Relaxed structures from a DFT study of Bi at the coincidence interface of Cu(111) with O-terminated α-Al2O3(0001)

They can include metastable forms and reference structures, such as a clean host or a free molecule. Learned potentials proposed many of the starting structures, and made any amorphous part.

A slab (Al32Cu90O60), relaxed in r2SCAN with the first 33 atoms held:
182
Lattice="8.8491 2.1896 0 -6.3208 6.5688 0 0 0 36.83" pbc="T T F"
Al 1.896 1.819 15.084
Al 6.302 2.927 15.069
Al -1.266 5.081 15.069
Al 3.181 6.208 15.069
Al -0.605 2.545 15.293
Al 3.775 3.622 15.293
Al -3.803 5.859 15.293
Al 0.632 6.928 15.314
O 2.903 0.744 16.211
O 0.462 1.484 16.211
O 2.323 3.228 16.211
O 4.885 2.6 16.274
O -0.275 4.017 16.274
O 6.787 4.305 16.273
O -2.702 4.812 16.273
O 4.131 5.099 16.273
O 3.607 7.599 16.274
O 7.2 1.836 16.356
O 1.787 5.976 16.356
O -0.77 6.404 16.356
Cu 5.689 5.469 17.374
Cu 0.541 5.309 17.663
Cu 2.08 7.659 17.663
Cu -0.724 7.817 17.663
Cu 7.022 3.241 17.867
Cu 3.093 5.428 17.867
Cu -1.898 5.547 17.867
Cu 0.682 1.07 17.967
Cu 3.152 1.141 17.967
Cu -0.692 3.242 17.968
Cu 1.855 3.245 17.967
Cu 4.423 3.349 17.968
Cu -4.363 5.435 17.968
O -3.586 4.179 6.532
O 6.811 2.105 6.831
O 5.534 2.591 6.828
O 4.213 5.707 7
O -0.666 3.495 7.332
O 1.688 6.404 7.342
O 0.626 1.28 7.4
O -1.695 2.401 7.358
O 3.004 3.379 7.445
O -4.43 6.965 7.384
O -2.995 5.035 7.503
O -0.775 6.474 7.454
Al 2.057 2.103 8.044
Al -1.304 5.017 8.225
Al 6.445 3.077 8.336
Al 3.024 6.174 8.366
Al 0.531 6.862 8.59
Al -0.508 2.511 8.856
Al 3.761 3.608 8.945
Al -3.863 5.968 8.872
O 5.948 1.627 9.519
O 5.364 4.009 9.493
O 3.297 2.057 9.611
O 1.037 2.881 9.555
O 7.718 3.252 9.646
O -1.649 3.726 9.643
O 0.116 5.385 9.604
O -2.248 6.116 9.607
O 4.476 6.57 9.573
O 2.779 4.873 9.661
O 2.141 7.242 9.66
O 1.475 0.433 9.838
Al -3.172 3.327 10.514
Al -1.842 7.633 10.515
Al 1.26 4.384 10.557
Al 2.514 8.726 10.605
Al -1.248 5.093 10.926
Al 1.907 1.78 10.957
Al 6.343 2.907 10.975
Al 3.135 6.229 10.99
O 4.822 2.458 11.785
O 2.255 3.355 11.806
O -0.1 4.026 11.831
O 6.658 4.462 11.81
O -2.779 4.644 11.813
O 4.324 5.126 11.796
O -0.89 6.645 11.807
O 0.372 1.36 11.86
O 1.647 5.722 11.861
O -3.226 7.315 11.859
O 3.485 7.719 11.909
O 1.148 8.411 11.864
Al -0.639 2.552 12.735
Al 3.794 3.642 12.721
Al -3.787 5.84 12.737
Al 0.631 6.922 12.752
Al 0.004 0.006 13.229
Al 1.268 4.365 13.203
Al 5.687 5.471 13.178
Al -1.906 7.651 13.192
O 3.381 2.295 14.016
O 0.749 2.866 14.028
O -1.607 3.581 14.041
O 5.173 3.97 14.035
O 2.828 4.698 14.039
O -2.389 6.141 14.047
O -4.75 6.875 14.036
O -1.067 1.187 14.055
O -4.194 4.471 14.052
O 0.23 5.564 14.077
O 2.006 7.264 14.092
O -0.353 7.955 14.069
Cu 0.632 6.931 19.707
Cu -1.929 2.527 19.895
Cu 5.695 2.534 19.9
Cu 8.22 2.519 19.905
Cu -3.12 4.726 19.895
Cu -0.619 4.757 19.9
Cu 1.867 4.755 19.902
Cu 4.421 4.783 19.891
Cu -1.867 6.95 19.907
Cu 3.142 6.934 19.897
Cu 0.619 2.54 19.977
Cu 3.159 2.568 19.977
Cu -4.406 6.924 19.978
Cu 6.942 1.803 21.941
Cu -0.612 6.204 21.946
Cu 1.883 6.216 21.936
Cu -0.648 1.802 21.986
Cu 1.896 1.816 22.02
Cu 4.424 1.818 21.993
Cu -1.884 3.999 21.959
Cu 0.634 4.013 21.987
Cu 3.153 4.031 21.981
Cu 5.672 4.009 21.957
Cu -5.691 6.196 21.986
Cu -3.136 6.192 21.991
Cu 4.431 6.212 21.954
Cu -3.158 3.287 24.02
Cu -0.628 3.277 24.038
Cu 1.897 3.275 24.046
Cu 4.413 3.285 24.039
Cu 6.933 3.279 24.029
Cu -4.425 5.469 24.036
Cu -1.878 5.467 24.038
Cu 0.637 5.475 24.03
Cu 3.155 5.483 24.014
Cu -0.641 7.66 24.042
Cu 1.877 7.663 24.024
Cu 0.621 1.081 24.052
Cu 3.158 1.078 24.062
Cu 0.633 2.527 26.105
Cu 3.164 2.53 26.109
Cu -1.889 2.565 26.09
Cu 5.675 2.568 26.112
Cu 8.182 2.552 26.097
Cu -0.61 4.73 26.111
Cu 1.906 4.714 26.079
Cu -3.152 4.756 26.09
Cu 4.434 4.762 26.07
Cu -4.45 6.911 26.119
Cu -1.899 6.924 26.129
Cu 0.609 6.925 26.099
Cu 3.126 6.933 26.072
Cu 3.269 4.003 28.113
Cu 1.843 6.097 28.109
Cu 4.372 6.289 28.096
Cu -0.646 1.82 28.179
Cu 1.921 1.799 28.172
Cu 4.474 1.822 28.19
Cu 6.907 1.781 28.167
Cu 0.689 3.92 28.172
Cu -1.908 4.055 28.16
Cu 5.731 4.101 28.159
Cu -0.662 6.139 28.188
Cu -5.813 6.184 28.163
Cu -3.214 6.245 28.187
Cu 3.252 1.411 30.231
Cu 0.735 2.302 30.221
Cu 7.887 2.583 30.218
Cu -1.779 2.808 30.218
Cu 5.034 3.215 30.24
Cu 0.176 4.941 30.249
Cu -2.27 5.415 30.232
Cu -0.464 7.411 30.23
Cu 2.53 4.09 30.322
Cu 4.619 5.693 30.335
Cu -4.717 6.102 30.252
Cu 2.171 6.705 30.333

A slab (Al32BiCu89O60), relaxed in r2SCAN with the first 33 atoms held:
182
Lattice="8.8491 2.1896 0 -6.3208 6.5688 0 0 0 36.83" pbc="T T F"
Al 1.896 1.819 15.084
Al 6.302 2.927 15.069
Al -1.266 5.081 15.069
Al 3.181 6.208 15.069
Al -0.605 2.545 15.293
Al 3.775 3.622 15.293
Al -3.803 5.859 15.293
Al 0.632 6.928 15.314
O 2.903 0.744 16.211
O 0.462 1.484 16.211
O 2.323 3.228 16.211
O 4.885 2.6 16.274
O -0.275 4.017 16.274
O 6.787 4.305 16.273
O -2.702 4.812 16.273
O 4.131 5.099 16.273
O 3.607 7.599 16.274
O 7.2 1.836 16.356
O 1.787 5.976 16.356
O -0.77 6.404 16.356
Cu 5.689 5.469 17.374
Cu 0.541 5.309 17.663
Cu 2.08 7.659 17.663
Cu -0.724 7.817 17.663
Cu 7.022 3.241 17.867
Cu 3.093 5.428 17.867
Cu -1.898 5.547 17.867
Cu 0.682 1.07 17.967
Cu 3.152 1.141 17.967
Cu -0.692 3.242 17.968
Cu 1.855 3.245 17.967
Cu 4.423 3.349 17.968
Cu -4.363 5.435 17.968
Bi 0.342 0.117 6.272
O -3.779 4.407 6.488
O 3.648 6.663 6.867
O -0.978 3.553 7.197
O -0.139 6.09 7.24
O -3.98 6.929 7.311
O 0.428 1.769 7.446
O 7.367 1.84 7.397
O -1.997 2.467 7.376
O 4.592 2.674 7.445
O 3.185 3.284 7.37
O 1.328 5.704 7.378
O -3.027 4.765 7.608
Al 1.988 1.841 8.242
Al 6.348 3.07 8.213
Al -1.279 5 8.273
Al 2.926 6.096 8.409
Al -0.578 2.528 8.743
Al 0.566 7.034 8.658
Al -3.82 5.887 8.793
Al 3.853 3.513 9.02
O 5.865 1.624 9.525
O 0.989 2.901 9.536
O -2.203 6.145 9.483
O 2.138 7.234 9.544
O 3.244 2.038 9.646
O 7.684 3.273 9.618
O -1.626 3.753 9.648
O 5.39 4.021 9.577
O 2.773 4.788 9.591
O 0.106 5.458 9.618
O 4.433 6.53 9.575
O 1.457 0.459 9.667
Al 8.821 2.193 10.549
Al -3.151 3.334 10.534
Al 1.239 4.38 10.549
Al -1.865 7.619 10.551
Al 1.885 1.793 10.979
Al 6.336 2.941 10.95
Al -1.231 5.094 10.95
Al 3.169 6.216 11.019
O 0.363 1.359 11.812
O -2.186 2.29 11.816
O 4.813 2.458 11.77
O 2.257 3.365 11.784
O -0.091 4.03 11.825
O -2.785 4.667 11.771
O 4.329 5.12 11.794
O 1.651 5.737 11.806
O -0.903 6.645 11.802
O -3.245 7.296 11.811
O 3.494 7.752 11.823
O 1.146 8.399 11.795
Al -0.637 2.553 12.739
Al 3.794 3.638 12.732
Al -3.791 5.837 12.739
Al 0.632 6.931 12.745
Al -0.001 0.007 13.218
Al 1.268 4.366 13.215
Al 5.692 5.462 13.199
Al -1.905 7.651 13.212
O -1.071 1.188 14.019
O 3.371 2.294 13.988
O 0.749 2.856 13.998
O -1.601 3.589 14.019
O 5.171 3.961 14.018
O -4.204 4.475 14.012
O 2.831 4.701 14.011
O 0.228 5.572 14.045
O -2.394 6.136 14.018
O -4.749 6.875 13.997
O 2.01 7.258 14.046
O -0.343 7.96 14.04
Cu 0.633 6.927 19.706
Cu -1.93 2.524 19.894
Cu 5.698 2.533 19.898
Cu 8.221 2.515 19.902
Cu -3.121 4.723 19.894
Cu -0.62 4.753 19.9
Cu 1.865 4.753 19.903
Cu 4.421 4.781 19.891
Cu -1.866 6.947 19.902
Cu 3.143 6.93 19.898
Cu 0.618 2.538 19.975
Cu 3.159 2.566 19.974
Cu -4.407 6.92 19.976
Cu 6.944 1.796 21.937
Cu -0.614 6.194 21.941
Cu 1.884 6.209 21.939
Cu -0.651 1.799 21.985
Cu 1.895 1.814 22.014
Cu 4.426 1.814 21.983
Cu -1.888 3.992 21.963
Cu 0.631 4.004 21.991
Cu 3.152 4.026 21.981
Cu 5.67 4.004 21.959
Cu -5.691 6.192 21.986
Cu -3.135 6.19 21.988
Cu 4.433 6.207 21.959
Cu 0.619 1.086 24.044
Cu -0.637 3.27 24.047
Cu 4.411 3.268 24.036
Cu 6.933 3.265 24.026
Cu -4.421 5.467 24.036
Cu -1.89 5.453 24.036
Cu 0.633 5.46 24.029
Cu 3.16 5.474 24.019
Cu 5.688 5.461 24.034
Cu -0.639 7.638 24.023
Cu 1.886 7.652 24.023
Cu 3.156 1.086 24.051
Cu 1.9 3.274 24.052
Cu -1.893 2.536 26.11
Cu 3.153 2.536 26.144
Cu 5.668 2.512 26.082
Cu 8.206 2.545 26.084
Cu 0.64 2.559 26.101
Cu -3.17 4.717 26.11
Cu -0.64 4.737 26.117
Cu 1.916 4.733 26.088
Cu 4.426 4.705 26.081
Cu -4.45 6.937 26.094
Cu -1.928 6.917 26.093
Cu 0.615 6.916 26.082
Cu 3.157 6.913 26.08
Cu -0.55 1.83 28.141
Cu 6.979 1.841 28.124
Cu 5.727 3.913 28.12
Cu 0.674 4.077 28.138
Cu -5.694 6.122 28.123
Cu 4.392 6.083 28.132
Cu -3.273 6.176 28.129
Cu 1.83 6.201 28.118
Cu -0.72 6.251 28.143
Cu 4.362 1.783 28.232
Cu 1.891 1.853 28.241
Cu -1.901 3.994 28.201
Cu 3.194 3.958 28.23
Cu 0.904 0.73 30.169
Cu 5.805 1.489 30.169
Cu 0.244 3.05 30.192
Cu 7.23 3.531 30.218
Cu 5.006 4.74 30.181
Cu -4.373 5.031 30.222
Cu 2.671 5.338 30.168
Cu 0.199 5.568 30.23
Cu -2.202 6.332 30.194
Cu 1.871 7.63 30.195
Cu -1.944 3.973 30.601

A slab (Al32Cu90O60), relaxed in r2SCAN with the first 33 atoms held:
182
Lattice="8.8491 2.1896 0 -6.3208 6.5688 0 0 0 36.83" pbc="T T F"
Al 1.896 1.819 15.084
Al 6.302 2.927 15.069
Al -1.266 5.081 15.069
Al 3.181 6.208 15.069
Al -0.605 2.545 15.293
Al 3.775 3.622 15.293
Al -3.803 5.859 15.293
Al 0.632 6.928 15.314
O 2.903 0.744 16.211
O 0.462 1.484 16.211
O 2.323 3.228 16.211
O 4.885 2.6 16.274
O -0.275 4.017 16.274
O 6.787 4.305 16.273
O -2.702 4.812 16.273
O 4.131 5.099 16.273
O 3.607 7.599 16.274
O 7.2 1.836 16.356
O 1.787 5.976 16.356
O -0.77 6.404 16.356
Cu 5.689 5.469 17.374
Cu 0.541 5.309 17.663
Cu 2.08 7.659 17.663
Cu -0.724 7.817 17.663
Cu 7.022 3.241 17.867
Cu 3.093 5.428 17.867
Cu -1.898 5.547 17.867
Cu 0.682 1.07 17.967
Cu 3.152 1.141 17.967
Cu -0.692 3.242 17.968
Cu 1.855 3.245 17.967
Cu 4.423 3.349 17.968
Cu -4.363 5.435 17.968
O -3.716 4.088 6.782
O 3.813 6.713 6.91
O 2.065 0.587 7.325
O 0.772 1.463 7.286
O -0.756 3.388 7.279
O -0.08 5.952 7.264
O -1.873 2.411 7.445
O 3.244 3.475 7.423
O -2.892 5.112 7.418
O 4.588 2.705 7.475
O 1.322 5.507 7.498
O 0.842 8.256 7.465
Al 6.373 3.02 8.145
Al 2.112 2.155 8.173
Al -1.257 4.929 8.27
Al 2.868 6.134 8.303
Al -3.885 5.941 8.75
Al 0.503 7.037 8.691
Al -0.534 2.424 8.812
Al 3.925 3.594 9.085
O 1.012 2.927 9.499
O -2.229 6.161 9.491
O 4.498 6.538 9.536
O 5.469 4.025 9.601
O 2.795 4.835 9.622
O 2.143 7.205 9.576
O 5.853 1.606 9.67
O 3.254 2.105 9.656
O 7.715 3.218 9.654
O -1.597 3.733 9.657
O 0.089 5.471 9.682
O 1.473 0.441 9.764
Al -3.132 3.353 10.524
Al 1.25 4.404 10.55
Al -1.891 7.614 10.566
Al 2.512 8.72 10.562
Al -1.231 5.107 10.948
Al 1.881 1.776 10.965
Al 6.336 2.915 10.953
Al 3.175 6.213 10.956
O 0.37 1.356 11.846
O -2.182 2.28 11.84
O 4.81 2.461 11.826
O 2.248 3.358 11.795
O -0.09 4.029 11.841
O -2.771 4.662 11.8
O 4.332 5.127 11.799
O 1.667 5.733 11.838
O -3.248 7.308 11.845
O 1.156 8.4 11.85
O -0.921 6.638 11.858
O 3.492 7.72 11.859
Al -0.635 2.55 12.738
Al 3.789 3.646 12.728
Al -3.795 5.835 12.736
Al 0.634 6.923 12.745
Al 8.844 2.191 13.21
Al 1.268 4.366 13.2
Al 5.694 5.461 13.182
Al -1.902 7.658 13.208
O 3.371 2.294 14.021
O 0.75 2.865 14.026
O -1.605 3.585 14.046
O 5.169 3.972 14.047
O -4.195 4.47 14.041
O 2.826 4.697 14.036
O -4.757 6.87 14.024
O -1.063 1.184 14.054
O 0.234 5.565 14.075
O -2.397 6.144 14.052
O 2.01 7.261 14.084
O -0.348 7.956 14.078
Cu 0.638 6.928 19.707
Cu -1.926 2.522 19.895
Cu 5.701 2.53 19.9
Cu 8.224 2.516 19.907
Cu -3.118 4.722 19.892
Cu -0.615 4.753 19.897
Cu 1.871 4.753 19.906
Cu 4.424 4.78 19.894
Cu -1.864 6.948 19.902
Cu 3.147 6.932 19.901
Cu 0.621 2.538 19.978
Cu 3.162 2.567 19.977
Cu -4.404 6.923 19.977
Cu 6.955 1.793 21.945
Cu -0.603 6.197 21.936
Cu 1.896 6.211 21.944
Cu -0.643 1.796 21.99
Cu 1.899 1.817 22.02
Cu 4.433 1.811 21.987
Cu -1.88 3.991 21.953
Cu 0.639 4.008 21.987
Cu 3.161 4.026 21.987
Cu 5.681 3.998 21.959
Cu -5.682 6.194 21.993
Cu -3.131 6.19 21.981
Cu 4.44 6.208 21.958
Cu 3.161 1.082 24.047
Cu -0.627 3.269 24.036
Cu 4.425 3.268 24.038
Cu 6.947 3.253 24.036
Cu -4.41 5.466 24.04
Cu -1.877 5.457 24.015
Cu 0.651 5.472 24.024
Cu 3.175 5.477 24.029
Cu 5.7 5.453 24.02
Cu -0.626 7.641 24.03
Cu 1.906 7.654 24.042
Cu 0.628 1.087 24.063
Cu 1.9 3.284 24.053
Cu -1.879 2.513 26.089
Cu 3.149 2.544 26.106
Cu 5.676 2.516 26.109
Cu 8.221 2.536 26.128
Cu 0.638 2.562 26.119
Cu -3.139 4.702 26.072
Cu -0.606 4.745 26.073
Cu 4.443 4.709 26.089
Cu 1.925 4.753 26.097
Cu -4.435 6.918 26.112
Cu -1.918 6.914 26.081
Cu 0.644 6.932 26.099
Cu 3.189 6.916 26.113
Cu -1.79 3.969 28.096
Cu -3.214 6.076 28.122
Cu -0.692 6.258 28.107
Cu -0.552 1.82 28.187
Cu 1.882 1.787 28.173
Cu 4.328 1.784 28.174
Cu 6.921 1.849 28.186
Cu 3.178 4.002 28.179
Cu 5.736 3.965 28.159
Cu 0.694 4.1 28.158
Cu -5.705 6.139 28.192
Cu 4.483 6.094 28.161
Cu 1.886 6.242 28.167
Cu 0.867 0.866 30.229
Cu 2.904 2.601 30.22
Cu 7.109 3.665 30.235
Cu 4.615 4.534 30.217
Cu -4.754 4.996 30.233
Cu 2.111 5.018 30.22
Cu 1.62 7.651 30.23
Cu 5.475 1.797 30.252
Cu 0.071 3.243 30.258
Cu -2.398 4.147 30.339
Cu -0.294 5.755 30.347
Cu -2.749 6.737 30.31

A slab (Al32BiCu89O60), relaxed in r2SCAN with the first 33 atoms held:
182
Lattice="8.8491 2.1896 0 -6.3208 6.5688 0 0 0 36.83" pbc="T T F"
Al 1.896 1.819 15.084
Al 6.302 2.927 15.069
Al -1.266 5.081 15.069
Al 3.181 6.208 15.069
Al -0.605 2.545 15.293
Al 3.775 3.622 15.293
Al -3.803 5.859 15.293
Al 0.632 6.928 15.314
O 2.903 0.744 16.211
O 0.462 1.484 16.211
O 2.323 3.228 16.211
O 4.885 2.6 16.274
O -0.275 4.017 16.274
O 6.787 4.305 16.273
O -2.702 4.812 16.273
O 4.131 5.099 16.273
O 3.607 7.599 16.274
O 7.2 1.836 16.356
O 1.787 5.976 16.356
O -0.77 6.404 16.356
Cu 5.689 5.469 17.374
Cu 0.541 5.309 17.663
Cu 2.08 7.659 17.663
Cu -0.724 7.817 17.663
Cu 7.022 3.241 17.867
Cu 3.093 5.428 17.867
Cu -1.898 5.547 17.867
Cu 0.682 1.07 17.967
Cu 3.152 1.141 17.967
Cu -0.692 3.242 17.968
Cu 1.855 3.245 17.967
Cu 4.423 3.349 17.968
Cu -4.363 5.435 17.968
O -3.718 4.334 6.498
O 4.138 5.763 7.091
O -0.111 5.979 7.245
O 0.677 1.385 7.349
O -0.789 3.369 7.272
O 3.117 3.21 7.376
O 1.3 5.551 7.427
O -4.463 6.942 7.357
O 0.825 8.274 7.449
O -1.96 2.46 7.488
O 4.543 2.614 7.468
O -2.943 5.09 7.49
Al 6.335 3.03 8.122
Al 2.84 6.123 8.248
Al 2.048 1.954 8.284
Al -1.262 4.922 8.252
Al 0.494 7.05 8.675
Al -0.567 2.43 8.819
Al -3.872 5.898 8.85
Al 3.883 3.585 8.968
O 0.989 2.91 9.517
O -2.222 6.159 9.515
O 2.163 7.228 9.52
O 5.42 4.006 9.583
O 2.784 4.835 9.562
O 4.498 6.565 9.631
O 5.855 1.594 9.674
O 3.26 2.112 9.69
O 7.698 3.22 9.66
O -1.606 3.739 9.665
O 0.093 5.467 9.655
O 1.492 0.487 9.776
Al -3.138 3.327 10.53
Al 1.254 4.404 10.527
Al -1.887 7.624 10.58
Al 2.509 8.733 10.559
Al 6.323 2.909 10.941
Al -1.232 5.105 10.945
Al 3.184 6.213 10.945
Al 1.89 1.796 11.012
O -2.187 2.271 11.835
O 4.815 2.453 11.843
O 2.251 3.375 11.804
O -0.086 4.031 11.837
O -2.766 4.653 11.816
O 4.327 5.122 11.806
O 1.668 5.74 11.813
O 1.156 8.4 11.842
O 0.368 1.359 11.855
O -0.919 6.632 11.86
O -3.247 7.306 11.862
O 3.488 7.73 11.853
Al -0.641 2.554 12.737
Al 3.795 3.647 12.731
Al -3.795 5.828 12.739
Al 0.637 6.923 12.738
Al 8.843 2.192 13.208
Al 1.269 4.367 13.193
Al 5.692 5.463 13.181
Al -1.899 7.656 13.215
O 3.371 2.294 14.024
O 0.75 2.866 14.025
O -1.606 3.583 14.047
O -4.197 4.47 14.044
O 2.824 4.699 14.038
O -4.758 6.869 14.027
O -1.065 1.185 14.055
O 5.17 3.974 14.052
O 0.236 5.565 14.072
O -2.396 6.144 14.059
O 2.011 7.26 14.08
O -0.345 7.955 14.081
Cu 0.632 6.928 19.706
Cu -1.93 2.523 19.893
Cu 5.696 2.532 19.899
Cu 8.218 2.517 19.905
Cu -3.121 4.722 19.895
Cu -0.62 4.754 19.899
Cu 1.865 4.754 19.904
Cu 4.421 4.781 19.894
Cu -1.867 6.947 19.905
Cu 3.14 6.931 19.899
Cu 0.618 2.54 19.977
Cu 3.159 2.568 19.978
Cu -4.408 6.922 19.975
Cu 6.941 1.797 21.94
Cu -0.614 6.198 21.944
Cu 1.882 6.211 21.944
Cu -0.648 1.8 21.986
Cu 1.897 1.818 22.016
Cu 4.426 1.815 21.989
Cu -1.887 3.992 21.958
Cu 0.631 4.01 21.992
Cu 3.154 4.032 21.986
Cu 5.673 4.004 21.962
Cu -5.694 6.195 21.985
Cu -3.14 6.189 21.982
Cu 4.427 6.21 21.958
Cu 0.626 1.084 24.049
Cu 3.158 1.073 24.048
Cu -0.633 3.267 24.043
Cu 1.898 3.276 24.05
Cu 4.414 3.271 24.037
Cu 6.94 3.266 24.027
Cu -4.432 5.467 24.034
Cu -1.894 5.451 24.026
Cu 0.63 5.466 24.037
Cu 3.151 5.48 24.033
Cu 5.681 5.464 24.024
Cu -0.64 7.641 24.037
Cu 1.881 7.659 24.03
Cu 0.644 2.548 26.111
Cu 3.162 2.516 26.104
Cu 5.691 2.537 26.091
Cu -1.912 2.553 26.088
Cu 8.219 2.564 26.1
Cu -3.196 4.736 26.091
Cu -0.645 4.733 26.101
Cu 1.888 4.729 26.104
Cu 4.403 4.724 26.086
Cu -4.435 6.92 26.114
Cu -1.91 6.896 26.104
Cu 0.627 6.925 26.102
Cu 3.133 6.939 26.101
Cu 4.484 1.752 28.137
Cu 7.031 1.844 28.148
Cu -0.638 1.896 28.138
Cu 3.136 3.897 28.145
Cu 5.676 3.992 28.132
Cu -1.993 4.054 28.141
Cu 4.329 6.146 28.13
Cu 1.911 1.779 28.204
Cu 0.569 4.012 28.159
Cu 1.892 6.136 28.157
Cu -5.693 6.222 28.199
Cu -3.212 6.173 28.197
Cu -0.61 6.219 28.158
Cu 1.376 3.102 30.239
Cu -1.09 3.438 30.235
Cu 3.203 5.006 30.231
Cu 0.608 5.457 30.204
Cu -1.814 5.965 30.233
Cu 2.252 7.31 30.23
Cu -0.301 7.943 30.231
Cu 3.735 2.496 30.258
Cu 7.924 3.09 30.265
Cu -3.527 4.234 30.261
Cu 5.658 4.005 30.481
Bi -4.448 6.918 30.759

A slab (Al32Cu90O60), relaxed in r2SCAN with the first 33 atoms held:
182
Lattice="8.8491 2.1896 0 -6.3208 6.5688 0 0 0 36.83" pbc="T T F"
Al 1.896 1.819 15.084
Al 6.302 2.927 15.069
Al -1.266 5.081 15.069
Al 3.181 6.208 15.069
Al -0.605 2.545 15.293
Al 3.775 3.622 15.293
Al -3.803 5.859 15.293
Al 0.632 6.928 15.314
O 2.903 0.744 16.211
O 0.462 1.484 16.211
O 2.323 3.228 16.211
O 4.885 2.6 16.274
O -0.275 4.017 16.274
O 6.787 4.305 16.273
O -2.702 4.812 16.273
O 4.131 5.099 16.273
O 3.607 7.599 16.274
O 7.2 1.836 16.356
O 1.787 5.976 16.356
O -0.77 6.404 16.356
Cu 5.689 5.469 17.374
Cu 0.541 5.309 17.663
Cu 2.08 7.659 17.663
Cu -0.724 7.817 17.663
Cu 7.022 3.241 17.867
Cu 3.093 5.428 17.867
Cu -1.898 5.547 17.867
Cu 0.682 1.07 17.967
Cu 3.152 1.141 17.967
Cu -0.692 3.242 17.968
Cu 1.855 3.245 17.967
Cu 4.423 3.349 17.968
Cu -4.363 5.435 17.968
O -3.718 4.334 6.498
O 4.138 5.763 7.091
O -0.111 5.979 7.245
O 0.677 1.385 7.349
O -0.789 3.369 7.272
O 3.117 3.21 7.376
O 1.3 5.551 7.427
O -4.463 6.942 7.357
O 0.825 8.274 7.449
O -1.96 2.46 7.487
O 4.543 2.614 7.468
O -2.943 5.09 7.49
Al 6.335 3.03 8.122
Al 2.84 6.123 8.248
Al 2.048 1.954 8.284
Al -1.262 4.922 8.252
Al 0.494 7.05 8.675
Al -0.567 2.43 8.819
Al -3.872 5.898 8.85
Al 3.883 3.585 8.969
O 0.989 2.91 9.517
O -2.222 6.159 9.515
O 2.163 7.228 9.519
O 5.421 4.006 9.583
O 2.784 4.835 9.562
O 4.498 6.565 9.631
O 5.855 1.594 9.674
O 3.26 2.112 9.69
O 7.698 3.22 9.66
O -1.606 3.739 9.665
O 0.093 5.467 9.655
O 1.493 0.487 9.776
Al -3.138 3.328 10.53
Al 1.254 4.404 10.527
Al -1.887 7.624 10.58
Al 2.509 8.733 10.559
Al 6.323 2.909 10.941
Al -1.232 5.105 10.945
Al 3.184 6.213 10.945
Al 1.89 1.796 11.012
O -2.187 2.271 11.835
O 4.815 2.453 11.843
O 2.251 3.375 11.804
O -0.086 4.031 11.837
O -2.766 4.653 11.816
O 4.327 5.122 11.806
O 1.668 5.741 11.812
O 1.156 8.4 11.842
O 0.368 1.359 11.855
O -0.919 6.632 11.86
O -3.247 7.306 11.862
O 3.488 7.73 11.853
Al -0.641 2.555 12.737
Al 3.795 3.647 12.731
Al -3.796 5.828 12.739
Al 0.637 6.923 12.738
Al 8.843 2.192 13.208
Al 1.269 4.367 13.193
Al 5.692 5.463 13.181
Al -1.899 7.656 13.216
O 3.371 2.294 14.024
O 0.75 2.866 14.025
O -1.606 3.583 14.047
O -4.197 4.47 14.043
O 2.824 4.699 14.038
O -4.758 6.869 14.027
O -1.065 1.185 14.055
O 5.17 3.974 14.052
O 0.236 5.565 14.072
O -2.396 6.144 14.059
O 2.011 7.26 14.08
O -0.345 7.955 14.082
Cu 0.632 6.926 19.706
Cu -1.93 2.523 19.892
Cu 5.696 2.53 19.897
Cu 8.22 2.515 19.903
Cu -3.122 4.722 19.895
Cu -0.619 4.751 19.9
Cu 1.867 4.752 19.907
Cu 4.419 4.78 19.895
Cu -1.868 6.946 19.905
Cu 3.141 6.93 19.9
Cu 0.619 2.538 19.977
Cu 3.159 2.567 19.978
Cu -4.407 6.922 19.978
Cu 6.944 1.792 21.934
Cu -0.614 6.191 21.942
Cu 1.881 6.207 21.945
Cu -0.648 1.795 21.981
Cu 1.899 1.815 22.021
Cu 4.427 1.812 21.987
Cu -1.889 3.988 21.958
Cu 0.632 4.003 21.994
Cu 3.152 4.027 21.991
Cu 5.672 4.001 21.954
Cu -5.692 6.192 21.987
Cu -3.138 6.187 21.987
Cu 4.426 6.207 21.959
Cu 0.63 1.085 24.047
Cu -0.638 3.26 24.039
Cu 4.417 3.274 24.038
Cu 6.937 3.261 24.015
Cu -1.891 5.445 24.028
Cu -4.429 5.468 24.038
Cu 0.629 5.454 24.04
Cu 3.146 5.479 24.037
Cu 5.674 5.461 24.021
Cu -0.633 7.634 24.023
Cu 1.884 7.654 24.029
Cu 3.168 1.078 24.053
Cu 1.9 3.276 24.065
Cu -1.937 2.534 26.074
Cu 0.629 2.549 26.113
Cu 3.172 2.527 26.122
Cu 5.686 2.508 26.073
Cu 8.22 2.558 26.079
Cu -3.185 4.727 26.091
Cu -0.652 4.704 26.111
Cu 1.889 4.728 26.128
Cu 4.391 4.73 26.092
Cu -4.415 6.931 26.106
Cu -1.89 6.885 26.095
Cu 0.636 6.898 26.094
Cu 3.149 6.943 26.108
Cu 7.033 1.8 28.101
Cu -0.719 1.892 28.119
Cu 5.602 3.902 28.104
Cu 4.467 1.701 28.16
Cu 1.87 1.841 28.175
Cu 3.127 3.932 28.19
Cu -2.008 3.98 28.166
Cu 0.595 4.033 28.19
Cu -3.162 6.174 28.179
Cu -0.588 6.154 28.162
Cu 1.956 6.198 28.184
Cu 4.383 6.167 28.161
Cu -5.66 6.286 28.166
Cu 2.114 0.584 30.222
Cu 4.095 2.744 30.244
Cu 1.619 3.22 30.231
Cu -0.847 3.884 30.239
Cu -3.409 4.718 30.215
Cu 3.421 5.18 30.227
Cu 0.787 5.772 30.233
Cu -1.719 6.657 30.22
Cu -0.297 1.274 30.326
Cu 6.116 4.442 30.313
Cu 2.628 7.539 30.258
Cu 6.451 1.838 30.358
